Relaxed surfaces of Be2SiGeN4 (I-4)

Miller indices refer to the conventional cell with roughly a = 4.1 Å, c = 8.3 Å. A slab's termination, or an adsorbate's site, needn't be the most stable one. Unless it was free, the lattice is the bulk crystal's, which may come from another functional.

A (110) slab (8 Be, 4 Ge, 16 N and 4 Si atoms), relaxed in r2SCAN with the first 16 atoms held:
32
Lattice="5.0547 0 0 -1.705 4.7585 0 0 0 24.1552" pbc="T T F"
Be 0 0 9.912
Si 1.675 2.379 9.912
N 1.688 4.127 9.86
N 0.034 1.778 9.965
N 2.519 1.849 11.349
Ge 2.527 0 11.367
Be -0.852 2.379 11.367
N -0.921 4.143 11.386
Si 0 0 12.822
N 0.013 1.747 12.769
Be 1.675 2.379 12.822
N 1.709 4.157 12.875
Be 2.527 0 14.277
N 2.458 1.763 14.296
Ge -0.852 2.379 14.277
N -0.861 4.229 14.258
N 0.069 1.724 6.977
N 1.721 4.091 7.005
Si 4.856 0.087 7.214
Be 1.524 2.5 7.209
Be 2.525 0.001 8.359
Ge 4.191 2.385 8.428
N -0.825 4.218 8.402
N 2.459 1.756 8.466
N 1.722 4.112 15.721
Be 5.045 0.004 15.813
N 0.037 1.771 15.811
Si 1.676 2.372 15.763
Ge 2.331 0.052 17.025
Be 4.054 2.492 16.983
N 2.564 1.815 17.132
N -0.933 4.077 17.225

A (100) slab (10 Be, 5 Ge, 20 N and 5 Si atoms), relaxed in r2SCAN:
40
Lattice="4.1149 0 0 0 8.2666 0 0 0 24.139" pbc="T T F"
N 3.644 1.648 7.216
N 0.404 2.566 7.224
Ge 2.1 6.112 7.629
Be 2.038 2.09 7.982
Si 3.861 4.238 8.013
Be 0.014 0.146 8.091
N 0.984 5.064 8.933
N 3.154 7.289 8.911
N 1.147 0.97 8.995
N 2.932 3.153 9.049
Be 0.026 6.184 9.922
Be 1.998 4.148 10.031
Si 2.11 8.19 9.993
Ge 4.103 2.07 10.052
N 3.139 5.136 11.005
N 1.025 7.23 10.958
N 3.054 0.942 11.071
N 1.043 3.127 11.119
Be 2.057 2.031 12.07
Si 0 4.15 12.07
Ge 2.057 6.18 12.07
Be 0 8.226 12.07
N 3.072 3.127 13.02
N 1.061 0.942 13.068
N 0.976 5.136 13.134
N 3.09 7.23 13.181
Ge 0.012 2.07 14.087
Be 2.117 4.148 14.108
Si 2.005 8.19 14.146
Be 4.089 6.184 14.217
N 2.968 0.97 15.144
N 1.183 3.153 15.09
N 3.131 5.064 15.206
N 0.961 7.289 15.228
Be 4.101 0.146 16.048
Si 0.254 4.238 16.126
Be 2.077 2.09 16.157
Ge 2.015 6.112 16.51
N 0.471 1.648 16.923
N 3.711 2.566 16.915

A (102) slab (16 Be, 8 Ge, 32 N and 8 Si atoms), relaxed in r2SCAN with the first 32 atoms held:
64
Lattice="4.1149 0 0 0 11.6647 0 0 0 24.2131" pbc="T T F"
Be 2.057 1.465 9.91
Be 2.057 4.381 9.91
N 0.978 5.795 9.9
Ge 2.057 7.297 9.91
N 1.005 8.818 9.901
Si 2.057 10.213 9.91
N 1.079 11.661 9.866
N 1.053 2.914 9.973
N 3.137 4.377 11.324
Ge 0 0.013 11.368
N 3.062 1.534 11.359
Si 0 2.929 11.368
Be 0 5.845 11.368
N 3.11 7.295 11.431
Be 0 8.762 11.368
N 3.036 10.176 11.358
Be 2.057 1.478 12.826
N 0.978 2.892 12.816
Ge 2.057 4.394 12.826
N 1.005 5.915 12.817
Si 2.057 7.31 12.826
N 1.079 8.758 12.782
Be 2.057 10.226 12.826
N 1.053 0.011 12.889
N 3.137 1.474 14.24
Si 0 0.026 14.284
Be 0 2.942 14.284
N 3.11 4.392 14.347
Be 0 5.858 14.284
N 3.036 7.273 14.275
Ge 0 8.775 14.284
N 3.062 10.295 14.275
N 1.054 0.035 6.92
N 0.998 8.626 6.934
N 1.186 2.927 6.989
N 1.081 5.815 7.077
Ge 1.867 10.099 7.121
Si 1.88 1.443 7.226
Be 1.888 4.462 7.224
Be 1.843 7.229 7.18
N 3.113 1.398 8.399
Ge 0.007 2.973 8.424
N 3.068 4.447 8.437
Si 0.023 5.86 8.362
N 3.134 7.3 8.392
Be 4.104 8.722 8.388
N 3.125 10.215 8.489
Be 4.093 11.636 8.453
N 1.133 5.862 15.748
Be 2.032 7.326 15.748
N 0.985 11.625 15.733
N 1.025 3.006 15.756
Si 2.069 4.363 15.767
N 1.07 8.743 15.843
Be 2.037 10.267 15.834
Ge 2.084 1.455 15.851
Be 3.908 0.028 17.006
Be 3.944 2.875 16.975
Ge 3.956 5.865 17.027
Si 3.907 8.875 17.01
N 3.235 1.477 17.215
N 3.086 4.335 17.178
N 3.116 10.271 17.195
N 3.12 7.398 17.277

A (112) slab (20 Be, 10 Ge, 40 N and 10 Si atoms), relaxed in r2SCAN with the first 32 atoms held:
80
Lattice="5.8193 0 0 0 10.1095 0 0 0 25.7963" pbc="T T F"
N 1.436 0.753 11.709
N 2.962 3.363 11.693
N 5.767 3.384 11.723
N 1.436 5.808 11.709
N 2.962 8.417 11.693
N 5.767 8.439 11.723
N 4.383 0.814 11.795
N 4.383 5.869 11.795
Ge 1.455 2.497 12.325
Be 4.364 2.497 12.325
Si 0 5.025 12.325
Be 2.91 5.025 12.325
Ge 1.455 7.552 12.325
Be 4.364 7.552 12.325
Si 0 10.079 12.325
Be 2.91 10.079 12.325
N 2.857 0.004 14.102
N 4.346 2.428 14.088
N 0.053 5.038 14.072
N 2.857 5.059 14.102
N 4.346 7.483 14.088
N 0.053 10.092 14.072
N 1.474 2.489 14.174
N 1.474 7.544 14.174
Be 0 1.645 14.704
Si 2.91 1.645 14.704
Be 1.455 4.172 14.704
Ge 4.364 4.172 14.704
Be 0 6.7 14.704
Si 2.91 6.7 14.704
Be 1.455 9.227 14.704
Ge 4.364 9.227 14.704
N 1.502 2.485 7.032
N 5.729 5.08 7.005
N 4.42 2.461 7.132
N 4.248 7.565 7.074
N 5.771 10.078 7.069
Ge 1.577 4.322 7.378
Si 0.054 1.678 7.497
Ge 1.16 8.852 7.529
Be 2.951 2.057 7.605
Be 4.639 3.98 7.61
Si 5.556 6.636 7.553
Be 4.571 9.062 7.635
Be 3.025 6.779 7.709
N 0.095 1.689 9.33
N 4.342 4.129 9.338
N 0.033 6.755 9.319
N 4.328 9.21 9.33
N 2.864 1.714 9.354
N 1.475 4.218 9.406
N 2.829 6.76 9.368
N 1.49 9.239 9.366
Be 1.459 0.833 9.878
Ge 4.397 0.869 9.918
Be 0.05 3.338 9.893
Si 2.876 3.367 9.927
Be 1.43 5.84 9.914
Ge 4.36 5.855 9.947
Si 2.902 8.422 9.937
Be 5.803 8.399 9.949
N 2.978 6.677 16.427
N 5.714 6.684 16.373
N 1.465 9.252 16.38
N 3.008 1.691 16.455
N 5.795 1.687 16.53
N 4.369 4.195 16.632
N 4.439 9.203 16.739
Be 4.414 0.8 16.799
Be 2.928 3.309 16.836
N 1.471 4.155 16.796
Be 4.363 5.897 16.812
Si 5.806 3.29 17.093
Si 0.191 8.294 17.084
Be 2.702 8.295 17.077
Ge 1.42 6.06 17.251
Ge 1.536 0.765 17.469
N 1.336 7.605 18.299
N 4.287 6.034 19.142
N 4.187 6.152 20.224

A (110) slab (16 Be, 8 Ge, 32 N and 8 Si atoms), relaxed in r2SCAN:
64
Lattice="5.8193 0 0 0 8.2666 0 0 0 25.6441" pbc="T T F"
N 1.458 0.877 6.998
N 4.347 0.934 7.017
Be 2.932 0.219 7.227
Si 5.78 0.179 7.153
N 0.057 6.853 7.855
Be 4.362 2.39 7.964
Ge 1.523 2.228 8.28
N 5.78 3.136 8.43
N 3.013 3.194 8.412
N 2.846 7.209 8.438
Ge 4.348 6.18 8.513
Be 1.442 6.255 8.562
Si 0.009 4.072 9.832
Be 2.914 4.083 9.791
N 1.413 5.144 9.814
N 1.483 0.977 9.916
N 4.396 5.107 9.94
Si 2.914 0.004 9.954
N 4.384 0.865 9.954
Be 0.036 0.188 10.201
Be 1.462 2.062 11.33
Ge 4.358 2.053 11.341
N 0.052 3.129 11.326
N 2.853 3.12 11.36
Ge 1.452 6.162 11.376
Be 4.358 6.201 11.387
N 2.949 7.225 11.355
N 5.778 7.254 11.409
N 4.347 5.122 12.748
N 1.439 0.964 12.77
Si 2.915 4.117 12.779
Be 5.818 4.108 12.8
Be 2.911 8.242 12.844
N 4.382 0.989 12.897
N 1.47 5.097 12.874
Si 5.814 8.251 12.866
N 2.951 3.121 14.235
Ge 1.458 2.028 14.268
Be 4.371 2.068 14.257
N 5.779 3.091 14.289
Be 1.447 6.196 14.314
Ge 4.371 6.186 14.303
N 0.056 7.253 14.284
N 2.857 7.262 14.318
Be 2.874 4.321 15.443
N 4.333 0.974 15.704
Si 5.815 4.138 15.69
N 4.345 4.998 15.69
N 1.427 5.111 15.728
N 1.497 1.011 15.83
Si 2.901 8.205 15.812
Be 5.815 8.216 15.853
Ge 4.381 2.047 17.132
Be 1.468 2.122 17.083
N 0.064 3.076 17.206
N 2.949 7.269 17.214
N 5.715 7.327 17.232
Ge 1.387 6.361 17.364
Be 4.367 6.523 17.68
N 2.853 2.719 17.789
Be 5.797 4.353 18.417
Si 2.949 4.313 18.491
N 1.451 5.011 18.646
N 4.382 5.067 18.627
